Relaxed structures from a DFT study of As on Ga's site at the Ga core of the Frank partial of vacancy type in GaAs (F-43m)

They can include metastable forms and reference structures, such as a clean host or a free molecule. Learned potentials proposed many of the starting structures, and made any amorphous part.

The defect in the dipole's cell (As309Ga307, charge -2), relaxed in r2SCAN:
616
Lattice="21.3215 -21.2769 -1.8854 20.0624 21.2769 1.9412 0 0 16.0337" pbc="T T T"
Ga 26.293 -11.018 0.032
As 26.297 -8.566 0.041
Ga 28.55 -7.593 0.009
As 33.076 -7.45 0.021
Ga 7.862 -6.643 0.041
Ga 35.283 -6.265 0.043
As 28.54 -5.197 0.028
Ga 23.999 -4.533 0.049
As 7.91 -4.172 0.031
Ga 30.565 -3.814 0.026
As 35.309 -3.741 0.026
Ga 10.272 -3.617 -0.03
Ga 3.357 -2.955 0.026
Ga 37.656 -2.856 0.04
As 23.969 -2.106 0.019
Ga 26.236 -1.294 -0.019
As 3.503 -0.468 0.04
As 37.738 -0.359 0.034
As 19.112 -18.34 0.083
Ga 21.494 -17.574 0.089
As 21.587 -15.111 0.071
Ga 23.943 -14.325 0.06
Ga 16.951 -14.095 0.073
As 23.973 -11.864 0.053
As 17.002 -11.632 0.069
Ga 19.347 -10.945 0.066
Ga 12.425 -10.407 0.073
As 19.374 -8.498 0.066
As 12.438 -7.951 0.088
Ga 21.697 -7.751 0.059
Ga 14.805 -7.391 0.061
As 21.697 -5.312 0.062
As 14.833 -4.96 0.065
Ga 17.179 -4.329 0.075
As 17.212 -1.91 0.107
Ga 19.523 -1.174 0.097
Ga 12.686 -0.592 0.104
Ga 14.953 2.113 0.225
Ga 29.467 -1.696 0.277
As 12.595 1.74 0.877
Ga 9.476 7.589 1.794
As 27.525 -1.953 1.91
As 7.362 6.198 1.943
As 14.097 7.653 1.917
As 9.532 10.046 1.887
As 16.312 11.024 1.945
Ga 11.692 11.344 1.907
As 18.643 14.32 1.949
Ga 27.462 -14.267 2.039
As 27.478 -11.765 2.046
Ga 29.687 -10.584 2.028
As 29.756 -8.121 2.049
Ga 31.907 -6.775 2.035
Ga 27.413 -4.366 2.017
As 31.935 -4.275 2.005
As 4.506 -3.835 2.029
Ga 6.892 -3.164 2.033
Ga 34.088 -2.951 2.022
As 7.172 -0.648 2.023
As 34.124 -0.317 2.015
Ga 4.815 0.325 2.02
Ga 38.964 0.455 2.043
Ga 31.967 1.02 1.96
Ga 25.332 1.906 2.039
As 4.97 2.827 2.01
As 32.179 3.505 1.991
Ga 7.375 3.621 2.018
Ga 34.558 4.041 2.01
As 25.314 4.326 2.029
Ga 27.661 4.897 2.024
Ga 20.831 5.296 2.035
As 34.661 6.527 2.005
As 27.726 7.34 2.002
As 20.849 7.737 1.996
Ga 30.1 7.861 1.995
Ga 23.166 8.469 2
Ga 16.342 8.582 1.963
As 30.119 10.319 1.992
As 23.19 10.916 1.982
Ga 25.529 11.594 1.986
Ga 18.617 11.864 1.961
As 25.562 14.045 1.975
Ga 20.98 15.103 1.962
As 21.052 17.564 1.952
As 22.684 -18.401 2.099
Ga 17.941 -17.489 2.087
As 25.122 -15.135 2.068
As 18.069 -15.007 2.078
Ga 20.428 -14.271 2.077
As 20.483 -11.808 2.07
As 13.548 -11.329 2.067
Ga 22.819 -11.033 2.061
Ga 15.9 -10.711 2.073
As 22.843 -8.58 2.06
As 15.918 -8.262 2.076
Ga 25.153 -7.746 2.051
As 8.953 -7.571 2.052
Ga 18.266 -7.619 2.071
Ga 11.302 -6.967 2.063
As 25.15 -5.306 2.053
As 18.286 -5.184 2.078
As 11.315 -4.482 2.071
Ga 20.602 -4.451 2.071
Ga 13.723 -4.114 2.072
As 20.665 -2.016 2.081
As 13.685 -1.719 2.084
Ga 22.979 -1.263 2.085
Ga 16.062 -1.077 2.097
As 22.999 1.169 2.057
As 16.252 1.314 2.102
Ga 18.524 2.089 2.076
As 18.539 4.52 2.051
Ga 13.995 5.261 2.126
As 11.569 4.751 2.537
As 12.741 1.501 3.393
As 10.851 6.888 3.666
Ga 12.904 8.275 3.899
As 12.903 10.702 3.911
Ga 15.137 11.77 3.948
As 15.158 14.246 3.936
As 17.519 17.598 3.938
As 19.982 20.878 3.943
As 12.442 -7.938 4.045
As 33.096 -7.498 4.021
Ga 28.544 -7.427 4.042
Ga 35.282 -6.267 4.05
As 35.31 -3.737 4.035
Ga 3.356 -2.958 4.026
As 3.507 -0.472 3.998
As 37.734 -0.352 4.045
Ga 1.17 0.401 3.992
Ga 35.38 0.508 4.034
As 30.781 0.592 4.032
As 26.461 1.115 4.047
Ga 15.039 2.114 4.034
As 8.552 2.621 4.046
As 35.627 3.052 4.023
Ga 3.75 3.663 3.995
As 28.765 4.087 4.041
As 21.921 4.443 4.043
Ga 31.144 4.498 4.018
Ga 24.236 5.166 4.046
As 31.216 6.953 4.004
Ga 33.581 7.488 4.012
As 24.277 7.604 4.002
As 17.441 7.778 3.988
Ga 26.616 8.257 3.986
Ga 19.739 8.582 4
As 26.642 10.696 3.984
As 19.751 11.032 3.974
Ga 29.013 11.244 3.996
Ga 22.078 11.792 3.982
As 22.122 14.25 3.969
Ga 24.474 14.966 3.98
Ga 17.472 15.128 3.95
Ga 19.88 18.4 3.951
As 19.114 -18.34 4.097
Ga 21.498 -17.574 4.104
As 21.59 -15.109 4.085
Ga 23.946 -14.319 4.076
Ga 16.96 -14.087 4.08
As 23.977 -11.852 4.067
As 17.009 -11.625 4.075
Ga 26.294 -10.986 4.051
Ga 19.354 -10.937 4.074
Ga 12.432 -10.394 4.058
As 19.383 -8.489 4.073
As 26.317 -8.519 4.057
Ga 21.707 -7.741 4.065
Ga 14.807 -7.37 4.087
Ga 7.855 -6.639 4.057
As 21.715 -5.299 4.069
As 28.576 -5.003 4.067
As 14.829 -4.933 4.098
Ga 24.016 -4.504 4.057
Ga 17.181 -4.325 4.084
As 7.895 -4.164 4.062
Ga 30.758 -3.73 4.053
Ga 37.654 -2.851 4.052
As 24.155 -2.078 4.063
As 17.228 -1.906 4.077
Ga 26.517 -1.276 4.099
Ga 19.544 -1.172 4.074
Ga 12.694 -0.784 4.141
Ga 8.243 0.119 4.148
As 19.568 1.26 4.102
Ga 21.878 2.004 4.061
As 15.169 4.507 4.09
Ga 17.434 5.345 4.051
Ga 10.262 -3.642 4.176
Ga 11.027 3.099 4.252
As 29.792 -1.542 4.424
As 10.341 -1.222 4.817
Ga 28.701 1.769 4.774
Ga 9.559 7.348 5.789
As 9.598 9.891 5.836
As 7.35 6.161 5.904
As 13.996 7.526 5.939
Ga 11.7 11.3 5.912
Ga 27.496 -14.289 6.05
As 27.493 -11.782 6.041
Ga 29.714 -10.627 5.957
As 29.769 -8.155 6.008
Ga 31.935 -6.84 6.034
As 31.996 -4.386 6.044
As 4.47 -3.85 6.039
As 34.168 -0.343 6.044
Ga 4.666 0.346 6.029
Ga 25.276 1.869 6.045
As 4.952 2.829 5.999
As 32.201 3.516 6.031
Ga 7.375 3.613 6.019
Ga 34.568 4.061 6.029
As 25.354 4.311 6.03
Ga 27.685 5.026 6.02
Ga 20.816 5.284 6.045
As 34.672 6.541 6.022
As 27.714 7.432 6.007
As 20.861 7.728 5.999
Ga 30.105 7.878 6.01
Ga 16.253 8.516 5.981
Ga 23.176 8.468 6.002
As 30.128 10.333 6.003
As 23.191 10.913 5.987
As 16.287 10.978 5.96
Ga 25.534 11.576 5.993
Ga 18.594 11.842 5.973
As 25.561 14.032 5.987
As 18.632 14.305 5.96
Ga 20.972 15.095 5.969
As 21.049 17.559 5.958
As 22.695 -18.401 6.112
Ga 17.937 -17.491 6.099
As 25.141 -15.136 6.077
As 18.062 -15.01 6.087
Ga 20.419 -14.275 6.086
As 20.474 -11.814 6.079
As 13.534 -11.315 6.076
Ga 22.807 -11.04 6.071
Ga 15.894 -10.728 6.08
As 22.826 -8.591 6.072
As 15.919 -8.283 6.079
Ga 25.13 -7.764 6.061
As 8.967 -7.577 6.059
Ga 18.264 -7.624 6.079
Ga 11.352 -7.093 6.077
As 25.107 -5.332 6.07
As 18.285 -5.191 6.084
As 11.402 -4.664 6.084
Ga 20.602 -4.457 6.075
Ga 27.357 -4.416 6.105
Ga 13.737 -4.01 6.104
Ga 6.834 -3.164 6.063
Ga 34.097 -2.992 6.053
As 20.655 -2.024 6.078
As 13.84 -1.565 6.147
Ga 22.982 -1.275 6.063
Ga 16.188 -1.033 6.094
As 6.921 -0.632 6.084
Ga 38.974 0.453 6.054
Ga 32.052 1.016 6.07
As 22.972 1.158 6.056
As 16.054 1.37 6.139
Ga 18.393 2.104 6.086
As 18.51 4.532 6.074
Ga 13.899 5.079 6.076
As 27.353 -2.021 6.296
As 12.106 3.438 6.387
Ga 29.767 -1.689 6.901
As 10.371 -1.185 7.343
Ga 28.657 1.76 7.262
As 10.706 6.873 7.844
Ga 30.555 -3.715 7.938
As 30.573 0.412 7.927
Ga 12.836 8.207 7.938
As 12.877 10.665 7.937
As 15.149 14.241 7.947
Ga 28.548 -7.557 8.04
As 7.911 -4.17 8.046
Ga 10.272 -3.617 7.986
Ga 3.356 -2.955 8.044
Ga 8.33 0.216 7.963
Ga 1.167 0.402 8.033
Ga 35.383 0.497 8.047
As 8.585 2.83 8.045
As 35.627 3.04 8.031
Ga 3.77 3.664 8.004
As 28.742 4.077 8.002
As 21.927 4.44 8.042
Ga 31.123 4.491 8.023
Ga 24.239 5.168 8.015
As 31.205 6.948 8.02
Ga 33.568 7.494 8.022
As 24.274 7.605 8.011
As 17.45 7.777 7.982
Ga 26.615 8.254 8.027
Ga 19.745 8.579 7.991
As 26.638 10.693 8.008
As 19.752 11.028 7.978
Ga 29.007 11.242 8.007
Ga 15.113 11.757 7.956
Ga 22.076 11.787 7.986
As 22.113 14.244 7.977
Ga 24.461 14.955 7.984
Ga 17.467 15.127 7.96
As 17.516 17.599 7.95
Ga 19.884 18.402 7.961
As 20.008 20.881 7.953
As 19.112 -18.343 8.104
Ga 21.494 -17.575 8.109
As 21.586 -15.112 8.089
Ga 23.943 -14.325 8.079
Ga 16.935 -14.111 8.09
As 23.974 -11.864 8.07
As 16.993 -11.643 8.087
Ga 19.339 -10.951 8.083
Ga 26.294 -11.013 8.052
Ga 12.423 -10.408 8.093
As 26.3 -8.559 8.057
As 19.369 -8.503 8.085
As 12.438 -7.951 8.106
Ga 21.692 -7.752 8.079
As 33.088 -7.472 8.065
Ga 14.806 -7.391 8.078
Ga 7.862 -6.642 8.057
Ga 35.282 -6.265 8.067
As 21.695 -5.31 8.085
As 28.549 -5.156 8.073
As 14.836 -4.959 8.081
Ga 23.996 -4.524 8.086
Ga 17.183 -4.329 8.089
As 35.309 -3.741 8.072
Ga 37.654 -2.855 8.072
As 23.976 -2.093 8.148
As 17.225 -1.91 8.109
Ga 19.542 -1.176 8.089
Ga 12.688 -0.591 8.113
As 3.502 -0.468 8.058
As 37.737 -0.358 8.063
As 26.418 1.129 8.064
As 19.573 1.255 8.057
Ga 21.882 2.002 8.058
As 15.111 4.521 8.12
Ga 17.39 5.347 8.081
Ga 14.952 2.118 8.235
Ga 10.731 4.37 8.161
Ga 26.236 -1.249 8.252
As 12.595 1.741 8.888
Ga 9.476 7.589 9.803
As 14.096 7.655 9.944
As 9.533 10.045 9.89
Ga 11.698 11.33 9.943
Ga 29.693 -10.601 10.033
Ga 31.879 -6.715 10.029
As 31.84 -4.2 9.989
As 4.508 -3.836 10.046
Ga 6.894 -3.163 10.049
Ga 34.039 -2.943 10.049
As 7.174 -0.648 10.04
As 34.077 -0.32 10.038
Ga 4.817 0.324 10.036
Ga 31.84 0.915 9.982
As 4.971 2.827 10.026
As 32.141 3.426 10.015
Ga 7.376 3.621 10.034
Ga 34.522 4.007 10.027
As 25.298 4.351 10.05
Ga 27.651 4.896 10.024
Ga 20.829 5.297 10.042
As 7.363 6.198 9.956
As 34.642 6.501 10.024
As 27.724 7.339 10.016
As 20.847 7.738 10.008
Ga 30.098 7.859 10.025
Ga 23.164 8.471 10.009
Ga 16.342 8.582 9.981
As 30.118 10.319 10.015
As 23.189 10.917 9.995
As 16.312 11.023 9.965
Ga 25.529 11.595 10.001
Ga 18.617 11.863 9.979
As 25.562 14.046 9.991
As 18.642 14.32 9.968
Ga 20.98 15.102 9.979
As 21.051 17.563 9.972
As 22.685 -18.404 10.116
Ga 17.93 -17.497 10.104
As 25.122 -15.139 10.085
As 18.058 -15.017 10.094
Ga 20.419 -14.278 10.093
Ga 27.463 -14.273 10.054
As 20.475 -11.816 10.086
As 27.478 -11.773 10.061
As 13.536 -11.35 10.085
Ga 22.812 -11.041 10.076
Ga 15.887 -10.726 10.09
As 22.835 -8.587 10.078
As 15.909 -8.275 10.093
As 29.768 -8.144 10.053
Ga 25.146 -7.757 10.064
As 8.952 -7.569 10.07
Ga 18.256 -7.629 10.089
Ga 11.301 -6.967 10.08
As 25.139 -5.315 10.08
As 18.274 -5.193 10.096
As 11.314 -4.482 10.087
Ga 20.589 -4.459 10.091
Ga 27.401 -4.379 10.082
Ga 13.722 -4.115 10.086
As 20.599 -2.021 10.114
As 13.681 -1.719 10.092
Ga 22.886 -1.25 10.129
Ga 16.056 -1.076 10.095
Ga 38.963 0.452 10.065
As 22.984 1.178 10.077
As 16.251 1.314 10.11
Ga 25.314 1.94 10.065
Ga 18.523 2.09 10.079
As 18.538 4.521 10.061
Ga 13.996 5.263 10.147
As 27.589 -1.966 10.194
As 11.57 4.754 10.554
As 12.741 1.502 11.405
As 10.849 6.893 11.68
Ga 29.451 -1.695 11.947
Ga 12.904 8.277 11.93
As 12.902 10.705 11.95
As 33.06 -7.433 12.037
Ga 30.552 -3.822 12.041
As 35.284 -3.738 12.05
Ga 3.36 -2.959 12.042
As 3.51 -0.473 12.014
Ga 1.173 0.399 12.008
As 30.519 0.472 12.023
Ga 35.353 0.5 12.039
Ga 15.041 2.11 12.048
As 35.613 3.036 12.037
Ga 3.751 3.661 12.012
Ga 31.111 4.433 12.036
As 31.2 6.906 12.024
Ga 33.561 7.462 12.03
As 24.269 7.62 12.018
As 17.443 7.775 12.005
Ga 26.613 8.258 11.999
Ga 19.741 8.58 12.015
As 26.641 10.697 12
As 19.753 11.03 11.99
Ga 29.011 11.247 12.014
Ga 15.139 11.77 11.969
Ga 22.079 11.79 11.998
As 15.158 14.246 11.96
As 22.124 14.249 11.986
Ga 24.475 14.965 11.997
Ga 17.472 15.126 11.971
As 17.519 17.595 11.963
Ga 19.88 18.399 11.973
As 19.982 20.877 11.964
As 19.111 -18.345 12.109
Ga 21.494 -17.58 12.119
As 21.583 -15.117 12.1
Ga 23.938 -14.333 12.092
Ga 16.934 -14.115 12.096
As 23.963 -11.871 12.083
As 16.993 -11.649 12.091
Ga 19.339 -10.954 12.091
Ga 26.278 -11.024 12.067
Ga 12.427 -10.402 12.073
As 26.285 -8.569 12.071
As 19.369 -8.506 12.091
As 12.437 -7.945 12.061
Ga 21.693 -7.758 12.085
Ga 28.523 -7.569 12.052
Ga 14.8 -7.377 12.103
Ga 7.855 -6.637 12.073
Ga 35.273 -6.26 12.066
As 21.692 -5.318 12.091
As 28.517 -5.184 12.075
As 14.82 -4.94 12.114
Ga 23.992 -4.538 12.087
Ga 17.17 -4.331 12.101
As 7.896 -4.162 12.079
Ga 37.638 -2.854 12.069
As 23.992 -2.11 12.125
As 17.18 -1.91 12.093
Ga 26.278 -1.314 12.131
Ga 19.477 -1.164 12.09
As 37.715 -0.356 12.062
As 26.364 1.091 12.085
As 19.547 1.266 12.116
Ga 21.853 2.02 12.073
As 8.553 2.621 12.063
As 28.721 4.079 12.056
As 15.172 4.503 12.107
As 21.909 4.455 12.058
Ga 24.22 5.189 12.063
Ga 17.436 5.342 12.066
Ga 10.262 -3.64 12.193
Ga 12.696 -0.782 12.155
Ga 8.245 0.119 12.165
Ga 11.028 3.1 12.269
As 10.343 -1.22 12.835
Ga 28.588 1.778 12.811
Ga 9.56 7.345 13.805
As 9.603 9.889 13.849
As 7.35 6.158 13.92
Ga 11.685 11.343 13.934
Ga 29.725 -10.653 13.978
As 29.784 -8.184 14.026
Ga 31.895 -6.751 14.05
As 31.883 -4.244 14.048
Ga 4.667 0.345 14.045
Ga 31.903 0.818 14.039
As 4.954 2.828 14.015
As 32.144 3.377 14.033
Ga 7.376 3.611 14.035
Ga 34.512 4.001 14.041
As 25.329 4.334 14.047
Ga 27.666 5.032 14.039
As 34.641 6.495 14.036
As 27.707 7.436 14.024
As 14 7.519 13.96
As 20.86 7.731 14.018
Ga 30.101 7.868 14.019
Ga 16.256 8.512 13.999
Ga 23.173 8.473 14.024
As 30.124 10.326 14.017
As 23.19 10.916 14.006
As 16.29 10.974 13.979
Ga 25.534 11.576 14.01
Ga 18.598 11.838 13.991
As 25.561 14.032 14.004
As 18.635 14.301 13.977
Ga 20.975 15.092 13.986
As 21.054 17.556 13.975
As 22.694 -18.402 14.127
Ga 17.936 -17.491 14.109
As 25.139 -15.14 14.093
As 18.061 -15.01 14.102
Ga 20.419 -14.273 14.101
Ga 27.496 -14.295 14.067
As 20.477 -11.81 14.095
As 27.493 -11.792 14.058
As 13.529 -11.324 14.091
Ga 22.813 -11.033 14.087
Ga 15.889 -10.735 14.095
As 22.84 -8.578 14.088
As 15.912 -8.291 14.095
Ga 25.152 -7.742 14.077
As 8.966 -7.578 14.074
Ga 18.256 -7.633 14.096
Ga 11.35 -7.095 14.092
As 25.156 -5.297 14.083
As 18.27 -5.2 14.101
As 11.399 -4.666 14.101
Ga 20.583 -4.464 14.095
Ga 27.425 -4.353 14.078
Ga 13.733 -4.012 14.122
As 4.472 -3.851 14.056
Ga 6.835 -3.164 14.08
Ga 34.073 -2.96 14.058
As 20.558 -2.029 14.095
As 27.731 -1.933 14.092
Ga 22.847 -1.259 14.085
Ga 16.175 -1.034 14.122
As 6.922 -0.632 14.1
As 34.131 -0.348 14.054
Ga 38.972 0.449 14.063
As 22.921 1.169 14.077
Ga 25.212 1.903 14.06
Ga 18.386 2.107 14.108
As 18.509 4.533 14.094
Ga 13.902 5.072 14.096
Ga 20.813 5.288 14.068
As 13.83 -1.566 14.169
As 16.049 1.369 14.158
As 12.105 3.436 14.405
Ga 28.601 1.779 15.291
As 10.37 -1.185 15.363
As 10.703 6.877 15.864
Ga 12.832 8.213 15.949
As 12.873 10.674 15.942
Ga 8.329 0.216 15.981
Ga 1.167 0.401 16.047
As 26.373 1.105 16.033
As 35.625 3.039 16.042
Ga 3.77 3.661 16.021
As 28.729 4.088 16.023
Ga 31.117 4.469 16.01
Ga 24.235 5.173 16.046
As 31.202 6.931 16.021
Ga 33.563 7.485 16.033
As 24.271 7.608 16.034
As 17.452 7.776 16.001
Ga 26.613 8.255 16.048
Ga 19.747 8.579 16.012
As 26.637 10.693 16.026
As 19.754 11.027 15.997
Ga 29.006 11.241 16.02
Ga 15.114 11.757 15.97
Ga 22.078 11.787 16.007
As 15.147 14.241 15.958
As 22.115 14.243 15.995
Ga 24.462 14.954 16.002
Ga 17.467 15.124 15.973
As 17.518 17.596 15.958
Ga 19.886 18.401 15.973
As 20.008 20.88 15.966
As 30.539 0.472 16.066
Ga 35.386 0.5 16.056
As 19.562 1.257 16.084
Ga 21.867 2.008 16.091
As 8.584 2.83 16.063
As 21.924 4.445 16.068
As 15.114 4.515 16.139
Ga 17.391 5.345 16.103
Ga 10.73 4.372 16.178
